Relaxed structures: Fm-3m LaS(100) on P63/mcm Ti5Si3(10-10)

9 cells of LaS(100) on 4 of Ti5Si3(10-10), with [01-2] along [1-216]; the film is strained by +1.9% and −3.7% in the plane and +0.5% along its normal. The learned potential PET-MAD placed the film on the substrate, for up to three pairs of terminations. DFT then relaxed up to 6 Å on each side of the interface, with the rest of the substrate held and the rest of the film rigid, and the same atoms of each slab alone.

The interface (36 La, 36 S, 48 Si and 80 Ti atoms), relaxed in r2SCAN+rVV10:
200
Lattice="10.207 7.44 0 -10.207 7.44 0 0 0 35.84" pbc="T T F"
Si -3.839 2.916 6.697
Si 1.265 2.916 6.697
Si -1.266 4.53 6.698
Si 3.837 4.529 6.698
Si -3.839 10.355 6.697
Si 1.265 10.355 6.697
Si -1.266 11.97 6.698
Si 3.837 11.97 6.698
Ti -1.284 1.917 6.801
Ti -3.823 5.529 6.8
Ti 1.281 5.529 6.8
Ti 6.384 5.529 6.8
Ti -6.388 9.357 6.801
Ti -1.284 9.357 6.801
Ti 3.819 9.357 6.801
Ti 1.281 12.969 6.8
Ti 1.275 0.944 8.28
Ti -6.378 6.496 8.281
Ti -1.275 6.496 8.281
Ti 3.829 6.496 8.281
Ti -3.829 8.384 8.28
Ti 1.275 8.384 8.28
Ti 6.378 8.384 8.28
Ti -1.275 13.936 8.281
Ti -5.104 3.72 8.849
Ti -2.551 3.721 8.842
Ti 0 3.72 8.849
Ti 2.552 3.721 8.842
Ti 5.103 3.72 8.849
Ti -2.551 11.161 8.842
Ti 0 11.16 8.849
Ti 2.552 11.161 8.842
Si -1.277 1.449 9.231
Si -3.827 5.991 9.23
Si 1.276 5.991 9.23
Si 6.38 5.991 9.23
Si -6.381 8.889 9.231
Si -1.277 8.889 9.231
Si 3.826 8.889 9.231
Si 1.276 13.431 9.23
Si 1.278 2.254 10.606
Si -6.379 5.185 10.607
Si -1.275 5.185 10.607
Si 3.828 5.185 10.607
Si -3.825 9.694 10.606
Si 1.278 9.694 10.606
Si 6.382 9.694 10.606
Si -1.275 12.625 10.607
Ti 0 0 10.998
Ti -7.655 7.44 10.998
Ti -5.104 7.44 10.998
Ti -2.551 7.44 10.998
Ti 0 7.44 10.998
Ti 2.552 7.44 10.998
Ti 5.103 7.44 10.998
Ti 7.656 7.44 10.998
Ti -1.276 2.79 11.515
Ti 3.828 2.79 11.515
Ti -3.828 4.65 11.515
Ti 1.276 4.65 11.515
Ti 6.379 4.65 11.515
Ti -1.276 10.23 11.515
Ti 3.828 10.23 11.515
Ti 1.276 12.09 11.515
Ti 1.288 1.857 13.105
Ti -6.404 5.568 13.131
Ti -1.288 5.583 13.106
Ti 3.805 5.588 13.111
Si -8.956 6.628 13.142
Si -3.847 6.636 13.126
Si 1.243 6.658 13.137
Si -6.36 8.244 13.126
Si 8.964 8.222 13.137
Si -1.251 8.252 13.142
Ti -3.803 9.312 13.131
Ti 6.403 9.292 13.111
Si 6.35 6.64 13.153
Si 3.858 8.241 13.153
Ti 1.3 9.335 13.155
Ti -1.299 12.985 13.155
Ti -1.254 2.756 14.741
Ti 3.839 2.826 14.678
Ti -3.839 4.615 14.679
Ti 1.255 4.685 14.741
Ti 6.334 4.679 14.774
Ti -1.223 10.208 14.785
Ti 3.874 10.201 14.773
Ti 1.223 12.113 14.785
Ti -5.103 7.44 15.287
Ti -2.556 7.409 15.262
Ti 2.529 7.433 15.278
Ti 7.679 7.448 15.278
Ti -7.65 7.472 15.262
Ti -0.017 7.502 15.331
Ti 0.018 14.819 15.331
Ti 5.104 7.441 15.378
Si 1.259 2.302 15.579
Si -1.258 5.139 15.579
Si -6.445 5.176 15.642
Si 3.75 5.201 15.59
Si -3.763 9.705 15.642
Si 6.459 9.68 15.59
Si 1.424 9.717 15.698
Si -1.424 12.603 15.698
Si -3.865 5.879 17.035
Si -6.341 9.002 17.034
Si -1.277 1.439 17.142
Si 1.278 6.002 17.142
Ti 5.126 3.822 17.166
Si 6.552 6.033 17.204
Si 3.656 8.847 17.204
Si -1.412 8.882 17.218
Ti 5.082 11.059 17.166
Ti 0 11.16 17.203
Si 1.413 13.438 17.218
Ti -2.514 3.704 17.373
Ti 2.515 3.737 17.373
Ti 0 3.72 17.476
Ti 1.35 1.041 17.746
Ti -1.349 6.4 17.747
Ti -6.303 6.607 17.806
Ti -3.903 8.274 17.806
Ti -2.607 11.084 17.805
Ti 2.608 11.236 17.805
Ti 3.879 6.348 17.945
Ti 6.329 8.532 17.945
Ti 1.08 8.408 17.968
Ti -1.08 13.913 17.968
S 1.551 2.688 19.574
S -1.55 4.754 19.576
La -4.458 4.595 20.006
S -5.103 7.441 20.012
La -5.748 10.287 20.006
La -1.157 1.884 20.137
La 1.159 5.558 20.137
La 0.001 11.161 20.242
La 6.69 6.103 20.259
La -8.106 6.879 20.282
La -2.099 8.002 20.282
La 3.519 8.778 20.259
S -2.858 10.758 20.298
S 2.86 11.564 20.298
S 3.913 5.852 20.359
S 0.719 8.38 20.393
S 6.296 9.029 20.358
S -0.717 13.942 20.393
S -1.122 2.086 23.143
S -4.519 4.542 23.091
S 1.124 5.356 23.143
La -5.103 7.441 23.129
S -5.686 10.341 23.091
La 1.693 2.494 23.189
La -1.691 4.948 23.188
La 3.951 5.791 23.205
S 6.8 6.182 23.213
S -7.925 7.061 23.203
S -2.28 7.821 23.203
La 0.564 8.246 23.21
S 3.409 8.7 23.213
La 6.258 9.091 23.205
La -2.852 10.713 23.184
S 0.001 11.161 23.17
La 2.854 11.609 23.184
La -0.563 14.076 23.21
La -1.133 2.068 26.115
S 1.701 2.481 26.108
La -4.535 4.548 26.115
S -1.701 4.961 26.108
La 1.135 5.375 26.115
S 3.969 5.787 26.108
La 6.806 6.201 26.115
La -7.938 7.028 26.115
S -5.104 7.441 26.108
La -2.267 7.855 26.115
S 0.567 8.267 26.108
La 3.403 8.681 26.115
S 6.237 9.094 26.108
La -5.67 10.335 26.115
S -2.835 10.747 26.108
La 0.001 11.161 26.115
S 2.835 11.574 26.108
S -0.567 14.054 26.108
La 1.7 2.481 28.924
La -1.703 4.961 28.924
La 3.968 5.788 28.924
La -5.105 7.441 28.924
La 0.565 8.268 28.924
La 6.236 9.094 28.924
La -2.837 10.748 28.924
La 2.834 11.574 28.924
La -0.569 14.054 28.924
S -1.135 2.068 29.179
S -4.537 4.548 29.179
S 1.133 5.375 29.179
S 6.804 6.201 29.179
S -7.94 7.028 29.179
S -2.269 7.855 29.179
S 3.402 8.681 29.179
S -5.671 10.335 29.179
S -0.001 11.161 29.179

The strained slab of Fm-3m LaS(100) alone (36 La and 36 S atoms), relaxed in r2SCAN+rVV10:
72
Lattice="10.207 7.44 0 -10.207 7.44 0 0 0 22.4" pbc="T T F"
S 1.7 2.483 6.684
S -1.702 4.963 6.684
S 3.969 5.79 6.684
S -5.104 7.443 6.684
S 0.566 8.27 6.684
S 6.237 9.097 6.684
S -2.836 10.75 6.684
S 2.835 11.577 6.684
S -0.568 14.057 6.684
La -1.135 2.07 6.946
La -4.537 4.55 6.946
La 1.133 5.377 6.946
La 6.804 6.203 6.946
La -7.94 7.03 6.946
La -2.269 7.857 6.946
La 3.402 8.684 6.946
La -5.671 10.336 6.946
La -0.001 11.163 6.946
La 1.701 2.482 9.723
La -1.701 4.962 9.723
La 3.969 5.788 9.723
La -5.103 7.442 9.722
La 0.567 8.269 9.722
La 6.238 9.095 9.723
La -2.835 10.749 9.722
La 2.835 11.575 9.722
La -0.567 14.055 9.722
S -1.134 2.068 9.759
S -4.536 4.549 9.759
S 1.134 5.376 9.759
S 6.805 6.202 9.759
S -7.939 7.029 9.759
S -2.268 7.855 9.759
S 3.403 8.682 9.759
S -5.67 10.335 9.759
S 0 11.162 9.759
La -1.132 2.067 12.664
S 1.702 2.48 12.658
La -4.534 4.547 12.664
S -1.7 4.96 12.658
La 1.136 5.374 12.664
S 3.97 5.786 12.658
La 6.807 6.2 12.664
La -7.937 7.027 12.664
S -5.103 7.44 12.658
La -2.266 7.854 12.664
S 0.568 8.266 12.658
La 3.404 8.68 12.664
S 6.239 9.093 12.658
La -5.668 10.334 12.664
S -2.834 10.746 12.658
La 0.002 11.16 12.664
S 2.836 11.573 12.658
S -0.566 14.053 12.658
La 1.701 2.48 15.474
La -1.702 4.96 15.474
La 3.969 5.787 15.474
La -5.104 7.44 15.474
La 0.566 8.267 15.474
La 6.237 9.093 15.474
La -2.836 10.747 15.474
La 2.835 11.573 15.474
La -0.568 14.053 15.474
S -1.134 2.067 15.728
S -4.536 4.547 15.728
S 1.134 5.374 15.728
S 6.805 6.2 15.728
S -7.938 7.027 15.728
S -2.268 7.854 15.728
S 3.403 8.68 15.728
S -5.67 10.334 15.728
S 0 11.16 15.728

The interface (36 La, 36 S, 48 Si and 80 Ti atoms), relaxed in r2SCAN+rVV10:
200
Lattice="10.207 7.44 0 -10.207 7.44 0 0 0 35.84" pbc="T T F"
Ti 1.276 1.011 6.615
Ti -6.381 6.434 6.614
Ti -1.277 6.434 6.614
Ti 3.826 6.434 6.614
Ti -3.827 8.451 6.615
Ti 1.276 8.451 6.615
Ti 6.38 8.451 6.615
Ti -1.277 13.874 6.614
Ti -5.101 3.72 7.043
Ti -2.555 3.721 7.04
Ti 0.002 3.72 7.043
Ti 2.549 3.722 7.04
Ti 5.106 3.72 7.043
Ti -2.555 11.162 7.04
Ti 0.002 11.16 7.043
Ti 2.549 11.162 7.04
Si -1.275 1.453 7.259
Si -3.828 5.988 7.263
Si 1.275 5.988 7.263
Si 6.379 5.988 7.263
Si -6.378 8.893 7.259
Si -1.275 8.893 7.259
Si 3.829 8.893 7.259
Si 1.275 13.428 7.263
Si 1.278 2.285 8.805
Si -6.378 5.155 8.804
Si -1.275 5.155 8.804
Si 3.829 5.155 8.804
Si -3.825 9.725 8.805
Si 1.278 9.725 8.805
Si 6.382 9.725 8.805
Si -1.275 12.595 8.804
Ti 0 0.001 9.103
Ti -7.655 7.44 9.101
Ti -5.104 7.441 9.103
Ti -2.551 7.44 9.101
Ti 0 7.441 9.103
Ti 2.552 7.44 9.101
Ti 5.103 7.441 9.103
Ti 7.656 7.44 9.101
Ti -1.276 2.781 9.686
Ti -3.828 4.658 9.686
Ti 1.276 4.658 9.686
Ti 6.379 4.658 9.686
Ti -6.379 10.221 9.686
Ti -1.275 10.221 9.686
Ti 3.828 10.221 9.686
Ti 1.276 12.098 9.686
Ti 1.276 1.86 11.273
Ti -6.379 5.58 11.273
Ti -1.276 5.58 11.273
Ti 3.828 5.58 11.273
Si -8.931 6.638 11.273
Si -3.828 6.638 11.273
Si 1.276 6.638 11.273
Si 6.379 6.638 11.273
Si -6.379 8.242 11.273
Si -1.276 8.242 11.273
Si 3.828 8.242 11.273
Si 8.931 8.242 11.273
Ti -3.828 9.3 11.273
Ti 1.276 9.3 11.273
Ti 6.379 9.3 11.273
Ti -1.276 13.02 11.273
Ti -1.287 2.792 12.873
Ti -3.828 4.635 12.865
Ti 1.269 4.639 12.87
Ti 6.379 4.657 12.892
Ti -6.381 10.223 12.891
Ti -1.271 10.241 12.869
Ti 3.825 10.245 12.865
Ti 1.285 12.088 12.873
Ti 0 0 13.417
Ti -7.65 7.441 13.418
Ti -2.547 7.44 13.416
Ti 0 7.44 13.43
Ti 2.546 7.441 13.416
Ti 5.097 7.427 13.418
Ti 7.649 7.44 13.418
Ti -5.098 7.452 13.418
Si 1.258 2.252 13.779
Si -6.35 5.19 13.805
Si -1.287 5.179 13.789
Si 3.803 5.182 13.784
Si -3.805 9.698 13.785
Si 1.284 9.701 13.79
Si 6.348 9.69 13.805
Si -1.259 12.629 13.779
Si -1.297 1.464 15.188
Si -3.835 5.972 15.161
Si 1.281 5.979 15.2
Si 6.372 6.013 15.229
Si -6.372 8.867 15.229
Si -1.281 8.902 15.199
Si 3.835 8.909 15.162
Si 1.297 13.416 15.188
Ti -2.578 3.71 15.53
Ti -0.015 3.715 15.54
Ti 2.535 3.691 15.528
Ti 5.103 3.721 15.506
Ti -2.537 11.189 15.528
Ti 0.013 11.166 15.541
Ti 2.576 11.17 15.53
Ti -5.104 3.721 15.61
Ti -1.26 6.501 16.106
Ti 3.818 6.541 16.091
Ti 8.925 6.558 16.072
Ti -8.925 8.322 16.071
Ti -3.818 8.34 16.091
Ti 1.259 8.38 16.106
Ti -6.36 6.474 16.151
Ti 6.36 8.406 16.151
Si 1.214 2.778 17.594
Si -1.342 4.432 17.628
Si 3.826 4.547 17.556
Si -3.828 10.336 17.555
Si 1.341 10.449 17.63
Si -1.217 12.103 17.595
Ti -1.336 1.792 17.729
Ti 1.245 5.308 17.681
Ti -3.669 5.735 17.659
Ti 3.668 9.146 17.661
Ti -1.248 9.571 17.679
Ti 1.334 13.089 17.729
Si -3.821 3.007 17.768
Ti 6.372 5.45 17.756
Ti -6.374 9.434 17.756
Si 3.819 11.873 17.768
La 0.002 7.445 19.948
La -5.829 6.516 20.061
La 5.828 8.374 20.065
S -2.942 6.892 20.226
S 2.943 7.997 20.225
S 1.584 13.635 20.25
S -1.584 1.253 20.25
La 1.179 1.655 20.26
La 3.477 5.089 20.339
S 6.256 5.428 20.296
S -6.257 9.461 20.297
La -3.477 9.802 20.339
La -1.18 13.234 20.259
La -2.285 4.08 20.36
S 0.653 4.684 20.366
S -0.653 10.204 20.367
La 2.285 10.809 20.36
S -5.104 3.726 20.701
S -0.001 7.445 23.112
La -1.691 1.245 23.247
S 1.13 1.675 23.239
S -5.681 6.62 23.174
S 5.678 8.271 23.175
S -1.132 13.215 23.239
La 1.689 13.645 23.247
S -2.253 4.141 23.296
La 0.585 4.579 23.287
S 3.412 4.972 23.27
La 6.243 5.387 23.258
La -2.85 7.008 23.256
La 2.849 7.883 23.256
La -6.245 9.504 23.258
S -3.414 9.919 23.27
La -0.587 10.311 23.288
S 2.251 10.75 23.296
La -5.105 3.726 23.407
S -1.703 1.245 26.195
La 1.133 1.659 26.201
S -5.106 3.725 26.195
La -2.269 4.139 26.201
S 0.565 4.552 26.195
La 3.401 4.966 26.201
S 6.235 5.378 26.195
S -8.508 6.205 26.195
La -5.672 6.619 26.201
S -2.837 7.032 26.195
La -0.001 7.446 26.201
S 2.833 7.858 26.195
La 5.67 8.272 26.201
S -6.24 9.512 26.195
La -3.403 9.926 26.201
S -0.569 10.338 26.195
La 2.267 10.752 26.201
La -1.135 13.232 26.201
La -1.705 1.245 29.011
La -5.107 3.725 29.011
La 0.563 4.552 29.011
La 6.234 5.379 29.011
La -8.509 6.205 29.011
La -2.839 7.032 29.011
La 2.832 7.859 29.011
La -6.241 9.512 29.011
La -0.571 10.339 29.011
S 1.131 1.659 29.265
S -2.271 4.139 29.265
S 3.4 4.966 29.265
S -5.673 6.619 29.265
S -0.003 7.446 29.265
S 5.668 8.272 29.265
S -3.405 9.926 29.265
S 2.266 10.752 29.265
S -1.137 13.232 29.265

The interface (36 La, 36 S, 48 Si and 80 Ti atoms), relaxed in r2SCAN+rVV10:
200
Lattice="10.207 7.44 0 -10.207 7.44 0 0 0 38.4" pbc="T T F"
Si 1.276 2.251 7.587
Si -6.381 5.204 7.585
Si -1.277 5.204 7.585
Si 3.826 5.204 7.585
Si -3.827 9.691 7.587
Si 1.276 9.691 7.587
Si 6.38 9.691 7.587
Si -1.277 12.644 7.585
Ti 0 0.006 7.955
Ti -7.657 7.449 7.957
Ti -5.103 7.446 7.955
Ti -2.553 7.449 7.957
Ti 0.001 7.446 7.955
Ti 2.55 7.449 7.957
Ti 5.104 7.446 7.955
Ti 7.654 7.449 7.957
Ti -1.27 2.777 8.444
Ti -3.825 4.681 8.428
Ti 1.278 4.681 8.428
Ti 6.382 4.681 8.428
Ti -6.374 10.217 8.444
Ti -1.27 10.217 8.444
Ti 3.833 10.217 8.444
Ti 1.278 12.121 8.428
Ti 1.277 1.898 10.124
Ti -6.382 5.544 10.124
Ti -1.278 5.544 10.124
Ti 3.825 5.544 10.124
Si -8.933 6.625 10.087
Si -3.829 6.625 10.087
Si 1.274 6.625 10.087
Si 6.378 6.625 10.087
Si -6.377 8.258 10.089
Si -1.274 8.258 10.089
Si 3.83 8.258 10.089
Si 8.933 8.258 10.089
Ti -3.826 9.338 10.124
Ti 1.277 9.338 10.124
Ti 6.381 9.338 10.124
Ti -1.278 12.984 10.124
Ti -1.277 2.793 11.704
Ti 3.826 2.793 11.704
Ti -3.83 4.647 11.701
Ti 1.274 4.647 11.701
Ti 6.377 4.647 11.701
Ti -1.277 10.233 11.704
Ti 3.826 10.233 11.704
Ti 1.274 12.087 11.701
Ti 0.001 0 12.232
Ti -7.655 7.441 12.23
Ti -5.103 7.44 12.232
Ti -2.552 7.441 12.23
Ti 0.001 7.44 12.232
Ti 2.552 7.441 12.23
Ti 5.104 7.44 12.232
Ti 7.655 7.441 12.23
Si 1.276 2.261 12.612
Si -6.379 5.179 12.612
Si -1.276 5.179 12.612
Si 3.828 5.179 12.612
Si -3.828 9.701 12.612
Si 1.276 9.701 12.612
Si 6.379 9.701 12.612
Si -1.276 12.619 12.612
Si -1.276 1.459 14.002
Si -3.828 5.981 14.002
Si 1.276 5.981 14.002
Si 6.379 5.981 14.002
Si -6.379 8.899 14.002
Si -1.276 8.899 14.002
Si 3.828 8.899 14.002
Si 1.276 13.421 14.002
Ti -2.545 3.724 14.411
Ti 0 3.726 14.361
Ti 2.551 3.723 14.445
Ti 5.101 3.722 14.368
Ti 0 11.153 14.366
Ti 2.543 11.154 14.422
Ti 5.103 11.159 14.36
Ti -2.553 11.157 14.451
Ti 1.263 0.924 14.92
Ti -6.373 6.529 14.897
Ti -1.268 6.511 14.918
Ti 3.846 6.514 14.925
Ti -3.848 8.364 14.924
Ti 1.262 8.369 14.923
Ti 6.375 8.351 14.896
Ti -1.262 13.953 14.925
Ti -1.326 1.819 16.513
Si -3.882 2.877 16.483
Si 1.136 2.914 16.526
Si -1.17 4.519 16.538
Si 3.967 4.523 16.549
Ti -3.786 5.606 16.506
Ti 1.331 5.617 16.522
Ti 6.438 5.592 16.503
Ti -6.44 9.281 16.514
Ti -1.345 9.263 16.512
Ti 3.785 9.277 16.515
Si -3.985 10.355 16.541
Si -1.119 11.953 16.535
Si 3.891 12.006 16.483
Ti 1.324 13.055 16.521
Si 1.146 10.361 16.555
Ti 1.221 0.982 18.149
Ti -6.292 6.486 18.13
Ti -1.244 6.494 18.14
Ti 3.815 6.504 18.126
Ti -3.822 8.392 18.123
Ti 6.293 8.383 18.12
Ti -1.266 13.886 18.136
Ti 1.262 8.377 18.151
Ti -2.577 3.711 18.521
Ti 2.545 3.726 18.488
Ti -2.557 11.155 18.465
Ti 2.574 11.162 18.507
Ti -5.091 3.745 18.592
Ti -0.056 3.618 18.832
Ti 0.045 11.248 18.945
Si -1.41 1.386 19.022
Si 6.396 5.931 19.018
Si -3.774 5.981 19.035
Si -6.45 8.902 19.027
Ti -5.121 11.133 18.994
Si 1.394 13.475 19.032
Si 1.234 5.891 19.085
Si 3.82 8.948 19.07
Si -1.243 8.99 19.053
La 4.388 6.49 21.436
La -1.285 5.7 21.467
La -4.657 8.084 21.461
La 1.043 8.869 21.461
La 6.719 9.734 21.487
La 3.223 12.244 21.52
La -0.118 14.724 21.47
La 2.197 3.151 21.562
La -2.413 11.41 21.555
S -5.211 11.028 21.823
S 0.4 11.718 21.842
S -0.644 2.863 21.915
S -4.112 5.184 22.094
S 1.577 6.048 22.117
S 7.238 6.875 22.072
S -7.49 7.687 22.071
S -1.823 8.518 22.104
S 3.854 9.338 22.112
S 2.15 3.145 24.706
S -1.265 5.625 24.718
S 4.412 6.441 24.701
S -4.665 8.112 24.7
S 1.01 8.935 24.71
S 6.687 9.761 24.723
S -2.399 11.412 24.699
S 3.266 12.229 24.719
S -0.127 14.718 24.687
La -0.686 2.744 24.833
La -5.227 11 24.816
La 0.432 11.815 24.81
La -4.103 5.211 24.896
La 1.572 6.043 24.913
La 7.244 6.868 24.888
La -7.498 7.687 24.885
La -1.826 8.516 24.907
La 3.849 9.336 24.908
S -0.695 2.731 27.756
La 2.141 3.145 27.763
S -4.097 5.211 27.756
La -1.261 5.625 27.763
S 1.573 6.038 27.756
La 4.41 6.452 27.763
S 7.244 6.864 27.756
S -7.5 7.691 27.756
La -4.663 8.105 27.763
S -1.829 8.518 27.756
La 1.007 8.931 27.763
S 3.841 9.344 27.756
La 6.678 9.758 27.763
S -5.231 10.998 27.756
La -2.395 11.412 27.763
S 0.439 11.824 27.756
La 3.275 12.238 27.763
La -0.127 14.718 27.763
La -0.697 2.731 30.573
La -4.099 5.211 30.573
La 1.572 6.038 30.573
La 7.242 6.865 30.573
La -7.501 7.691 30.573
La -1.831 8.518 30.573
La 3.84 9.345 30.573
La -5.233 10.998 30.573
La 0.438 11.825 30.573
S 2.14 3.145 30.827
S -1.263 5.625 30.827
S 4.408 6.452 30.827
S -4.665 8.105 30.827
S 1.006 8.932 30.827
S 6.676 9.758 30.827
S -2.397 11.412 30.827
S 3.274 12.238 30.827
S -0.129 14.718 30.827
